Relaxed surfaces of Zr3Ti3BSb2 (P-62m)

Miller indices refer to the conventional cell with roughly a = 7.2 Å, c = 3.8 Å. A slab's termination, or an adsorbate's site, needn't be the most stable one. Unless it was free, the lattice is the bulk crystal's, which may come from another functional.

A (10-10) slab (2 B, 4 Sb, 6 Ti and 6 Zr atoms), relaxed in r2SCAN:
18
Lattice="3.7536 0 0 0 7.1817 0 0 0 25.9361" pbc="T T F"
Sb 1.877 3.548 7.653
Zr 0 5.813 7.719
Ti 1.877 0.768 8.581
B 0 0.036 9.846
Zr 0 2.747 9.815
Ti 1.877 5.618 9.866
Ti 1.877 0.794 11.221
Sb 1.877 3.581 11.93
Zr 0 5.822 12.205
Zr 0 2.231 13.731
Sb 1.877 7.172 14.006
Ti 1.877 4.385 14.715
Ti 1.877 2.027 16.07
B 0 3.627 16.09
Zr 0 6.338 16.121
Ti 1.877 4.359 17.355
Zr 0 2.223 18.217
Sb 1.877 7.139 18.283

A (11-21) slab (4 B, 8 Sb, 12 Ti and 12 Zr atoms), relaxed in r2SCAN with the first 16 atoms held:
36
Lattice="8.1035 0 0 -1.4436 7.9739 0 0 0 25.2129" pbc="T T F"
Zr 4.684 5.608 10.722
Ti 3.996 2.669 10.826
Ti 1.914 4.407 10.826
Zr 7.429 2.871 11.079
Zr 1.502 7.822 11.079
Sb 5.79 0.465 11.392
Sb -0.574 5.781 11.392
Ti 1.914 2.292 12.523
B 3.477 4.164 12.69
Zr 6.423 7.69 13.317
Ti 5.734 4.751 13.421
Ti 3.653 6.489 13.421
Zr 4.684 1.929 13.673
Zr 1.064 4.953 13.673
Sb 7.529 2.547 13.987
Sb 1.164 7.862 13.987
B 0.137 0.165 7.95
Ti 2.278 0.694 8.344
Ti 0.277 2.365 8.344
Zr 2.907 3.48 8.301
Zr 5.935 0.574 8.528
Zr -0.492 5.943 8.528
Sb 5.801 3.551 8.557
Sb 2.461 6.341 8.557
Ti 0.243 0.291 10.181
B 1.77 2.12 10.154
Ti 3.646 4.366 15.156
B 5.171 6.191 15.18
Zr 1.591 1.905 15.823
Ti 6.768 0.496 15.958
Ti -0.718 6.748 15.958
Zr 6.479 4.05 16.204
Zr 2.831 7.097 16.204
Sb 4.437 2.033 16.783
Sb 1.21 4.728 16.783
Ti 5.137 6.151 17.377

A (11-20) slab (3 B, 6 Sb, 9 Ti and 9 Zr atoms), relaxed in r2SCAN with the first 9 atoms held:
27
Lattice="3.7536 0 0 0 12.4391 0 0 0 24.5301" pbc="T T F"
Ti 1.877 1.356 11.091
Ti 1.877 11.083 11.091
B 0 0 11.874
Sb 1.877 4.146 11.874
Sb 1.877 8.293 11.874
Zr 0 6.22 12.741
Zr 0 2.358 13.235
Zr 0 10.081 13.235
Ti 1.877 0 13.439
Ti 1.877 4.884 7.647
Ti 1.877 7.555 7.647
Sb 1.877 2.085 8.164
Sb 1.877 10.354 8.164
B 0 6.22 8.382
Zr 0 0 9.187
Zr 0 3.836 9.651
Zr 0 8.603 9.651
Ti 1.877 6.22 9.903
Ti 1.877 4.851 14.643
Ti 1.877 7.588 14.643
B 0 6.22 15.41
Sb 1.877 2.143 15.577
Sb 1.877 10.296 15.577
Zr 0 0 15.88
Zr 0 4.086 16.741
Zr 0 8.354 16.741
Ti 1.877 6.22 16.905

A (10-12) slab (6 B, 12 Sb, 18 Ti and 18 Zr atoms), relaxed in r2SCAN:
54
Lattice="7.1817 0 0 0 12.9931 0 0 0 25.3466" pbc="T T F"
Sb 7.162 8.557 7.399
Zr 1.15 1.821 7.79
Ti 2.744 7.919 8.115
Zr 4.917 12.875 8.305
Ti 5.173 6.63 8.382
Sb 0 4.419 8.496
B 0.029 0.02 8.684
Ti 2.798 5.293 8.814
Zr 1.167 10.853 8.847
Sb 3.665 2.482 9.068
Zr 4.988 9.365 9.262
Ti 6.382 1.888 9.79
Zr 0.721 7.025 9.946
B 3.591 7.08 10.063
Ti 1.626 0.593 10.238
Sb 3.534 11.539 10.478
Zr 5.013 4.716 10.64
Ti 6.365 12.242 10.663
Zr 1.41 3.411 11.025
Sb 0.019 9.563 11.171
Ti 2.794 8.892 11.352
Zr 4.377 1.118 11.772
Ti 5.184 7.568 11.76
B 0.003 1.124 11.896
Ti 2.798 6.255 12.141
Sb 0.005 5.574 12.385
Zr 1.385 11.76 12.521
Zr 4.976 10.44 12.826
Sb 3.596 3.634 12.962
Ti 6.389 2.953 13.206
B 3.594 8.084 13.45
Ti 1.593 1.64 13.587
Zr 0.786 8.089 13.574
Ti 6.384 0.315 13.994
Sb 3.61 12.638 14.176
Zr 5.001 5.796 14.321
Zr 1.422 4.492 14.706
Ti 2.774 9.958 14.684
Sb 7.125 10.661 14.868
Ti 5.217 8.615 15.108
B 0.001 2.128 15.283
Zr 4.312 2.182 15.4
Ti 2.791 7.319 15.556
Zr 1.397 12.836 16.084
Sb 0.074 6.725 16.278
Ti 6.389 3.915 16.532
Zr 4.758 11.347 16.499
B 3.62 9.188 16.662
Sb 3.591 4.789 16.851
Ti 1.582 2.578 16.965
Zr 1.327 9.325 17.042
Ti 6.335 1.288 17.231
Zr 4.741 7.386 17.556
Sb 3.571 0.651 17.947

A (21-30) slab (5 B, 10 Sb, 15 Ti and 15 Zr atoms), relaxed in r2SCAN with the first 18 atoms held:
45
Lattice="3.7536 0 0 0 19.001 0 0 0 27.2106" pbc="T T F"
Sb 1.877 2.714 11.659
Zr 0 9.359 11.767
Ti 1.877 14.756 12.202
Ti 1.877 7.082 12.413
Sb 1.877 17.644 12.443
Zr 0 4.728 12.658
Ti 1.877 12.093 12.714
Zr 0 0.843 12.903
B 0 13.572 13.226
Sb 1.877 9.5 14.01
Zr 0 16.145 14.118
Ti 1.877 2.541 14.552
Sb 1.877 5.429 14.794
Ti 1.877 13.868 14.764
Zr 0 11.514 15.009
Ti 1.877 18.879 15.065
Zr 0 7.629 15.254
B 0 1.357 15.577
Ti 1.877 1.181 7.646
Sb 1.877 4.034 7.593
Ti 1.877 17.567 8.153
Zr 0 6.168 8.412
B 0 0.013 8.62
Sb 1.877 14.921 9.193
Zr 0 2.601 9.407
Ti 1.877 7.914 9.911
Sb 1.877 10.836 10.004
Ti 1.877 0.308 10.115
Zr 0 16.922 10.32
Ti 1.877 5.296 10.367
Zr 0 13.062 10.581
B 0 6.819 10.87
Zr 0 3.926 16.52
Sb 1.877 16.366 16.463
Ti 1.877 9.286 16.881
Ti 1.877 1.68 17.034
Zr 0 14.308 17.149
Zr 0 18.48 17.246
Sb 1.877 12.139 17.28
Ti 1.877 6.596 17.388
B 0 8.069 17.891
Sb 1.877 3.954 18.835
Zr 0 10.429 18.775
Ti 1.877 8.328 19.344
Zr 0 6.118 19.517

A (31-40) slab (6 B, 12 Sb, 18 Ti and 18 Zr atoms), relaxed in r2SCAN with the first 23 atoms held:
54
Lattice="3.7536 0 0 0 25.894 0 0 0 26.7371" pbc="T T F"
Zr 0 20.159 11.209
Sb 1.877 2.988 11.525
Ti 1.877 12.423 11.724
Ti 1.877 7.406 11.879
B 0 13.943 12.1
Zr 0 5.083 12.337
Ti 1.877 22 12.697
Sb 1.877 24.898 12.675
Zr 0 16.586 12.754
Zr 0 1.237 12.934
Sb 1.877 9.959 13.25
Ti 1.877 19.395 13.449
Ti 1.877 14.377 13.604
B 0 20.914 13.825
Zr 0 12.055 14.062
Ti 1.877 3.077 14.422
Sb 1.877 5.976 14.4
Zr 0 23.558 14.479
Zr 0 8.208 14.659
Sb 1.877 16.931 14.975
Ti 1.877 0.472 15.174
Ti 1.877 21.349 15.329
B 0 1.992 15.55
Sb 1.877 3.939 7.357
Ti 1.877 1.102 7.665
Zr 0 6.14 7.977
Ti 1.877 24.44 8.407
B 0 0.026 8.742
Sb 1.877 10.937 9.083
Zr 0 2.672 9.293
Ti 1.877 8.01 9.311
Zr 0 13.124 9.683
Sb 1.877 21.898 9.673
Ti 1.877 5.445 10.005
Ti 1.877 0.456 10.205
B 0 7.005 10.369
Zr 0 23.993 10.625
Sb 1.877 17.894 10.854
Zr 0 9.644 10.991
Ti 1.877 14.99 11.032
Zr 0 19.126 15.64
Zr 0 15.018 15.972
Ti 1.877 9.998 16.132
Zr 0 4.629 16.249
Sb 1.877 12.872 16.272
Sb 1.877 23.841 16.793
Ti 1.877 7.361 16.879
Ti 1.877 2.415 16.973
B 0 8.872 17.247
Zr 0 0.151 17.308
Zr 0 11.3 17.918
Sb 1.877 4.852 18.551
Ti 1.877 9.258 18.669
Zr 0 7.074 19.042

A (31-40) slab (6 B, 12 Sb, 18 Ti and 18 Zr atoms), relaxed in r2SCAN with the first 25 atoms held:
54
Lattice="3.7536 0 0 0 25.894 0 0 0 28.2034" pbc="T T F"
B 0 6.971 11.841
Zr 0 24.006 12.078
Ti 1.877 15.028 12.438
Sb 1.877 17.927 12.416
Zr 0 9.615 12.495
Zr 0 20.159 12.675
Sb 1.877 2.988 12.991
Ti 1.877 12.423 13.19
Ti 1.877 7.406 13.345
B 0 13.943 13.566
Zr 0 5.083 13.803
Sb 1.877 24.898 14.141
Zr 0 16.586 14.22
Ti 1.877 22 14.163
Zr 0 1.237 14.4
Sb 1.877 9.959 14.716
Ti 1.877 19.395 14.915
Ti 1.877 14.377 15.07
B 0 20.914 15.291
Zr 0 12.055 15.528
Ti 1.877 3.077 15.888
Sb 1.877 5.976 15.866
Zr 0 23.558 15.945
Zr 0 8.208 16.125
Sb 1.877 16.931 16.441
Zr 0 25.259 7.859
Sb 1.877 3.998 8.825
Ti 1.877 1.091 9.093
Zr 0 6.172 9.426
Ti 1.877 24.465 9.82
B 0 0.036 10.174
Sb 1.877 10.912 10.576
Zr 0 2.702 10.742
Ti 1.877 8.013 10.795
Zr 0 13.103 11.152
Sb 1.877 21.889 11.166
Ti 1.877 5.438 11.471
Ti 1.877 0.469 11.669
Ti 1.877 0.47 16.63
Ti 1.877 21.352 16.708
B 0 2.01 17.039
Zr 0 19.081 17.069
Ti 1.877 10.044 17.575
Sb 1.877 13.033 17.632
Zr 0 4.641 17.716
Ti 1.877 7.413 18.341
Sb 1.877 23.821 18.253
Ti 1.877 2.419 18.448
B 0 8.944 18.703
Zr 0 0.135 18.765
Zr 0 11.434 19.239
Sb 1.877 4.891 20.009
Ti 1.877 9.351 20.102
Zr 0 7.123 20.484

A (21-31) slab (6 B, 12 Sb, 18 Ti and 18 Zr atoms), relaxed in r2SCAN with the first 21 atoms held:
54
Lattice="8.1035 0 0 0.2951 10.385 0 0 0 26.8958" pbc="T T F"
Zr 1.502 8.468 11.277
Sb 4.347 9.143 11.427
Zr 4.684 6.235 11.485
B 1.739 2.664 11.759
Ti 1.914 5.098 11.886
Ti 0.176 0.81 12.065
Sb 7.529 6.57 12.091
Ti 3.996 3.415 12.32
Zr 7.429 3.674 12.514
Zr 2.945 0.747 13.269
Sb 5.79 1.422 13.419
Zr 6.423 8.9 13.477
B 3.477 5.328 13.751
Ti 3.653 7.763 13.878
Ti 1.914 3.474 14.058
Sb 1.164 9.234 14.083
Ti 5.734 6.079 14.313
Zr 1.064 6.338 14.506
Zr 4.684 3.411 15.262
Sb 7.529 4.087 15.411
Zr 7.867 1.179 15.469
Zr 1.214 0.875 7.767
Sb 4.105 1.284 7.878
Ti 6.858 10.174 8.009
B 6.738 7.916 8.112
Ti 5.354 6.264 8.317
Ti 0.829 8.584 8.42
Zr 4.23 8.846 8.621
Sb 2.624 6.421 9.141
Zr 7.897 5.836 9.365
Zr 2.851 3.495 9.532
B 8.075 0.051 9.807
Sb 5.768 3.926 9.927
Ti 0.195 2.437 9.954
Ti 6.847 8.607 10.237
Ti 2.271 0.742 10.336
Zr 5.662 1.06 10.503
Ti 5.047 0.023 15.818
B 5.173 7.94 15.766
Sb 2.618 1.506 16.032
Ti 3.646 6.11 16.058
Ti 7.464 8.713 16.264
Zr 2.738 9.01 16.549
Zr 6.464 6.142 17.228
Zr 1.561 3.798 17.364
Sb 1.218 6.714 17.539
B 6.596 0.249 17.646
Ti 6.785 2.623 17.738
Ti 5.338 8.797 17.947
Ti 0.837 0.889 18.155
Sb 4.437 4.235 18.249
Zr 4.267 1.261 18.348
Zr 8.06 8.925 19.002
Sb 2.933 9.589 19.571
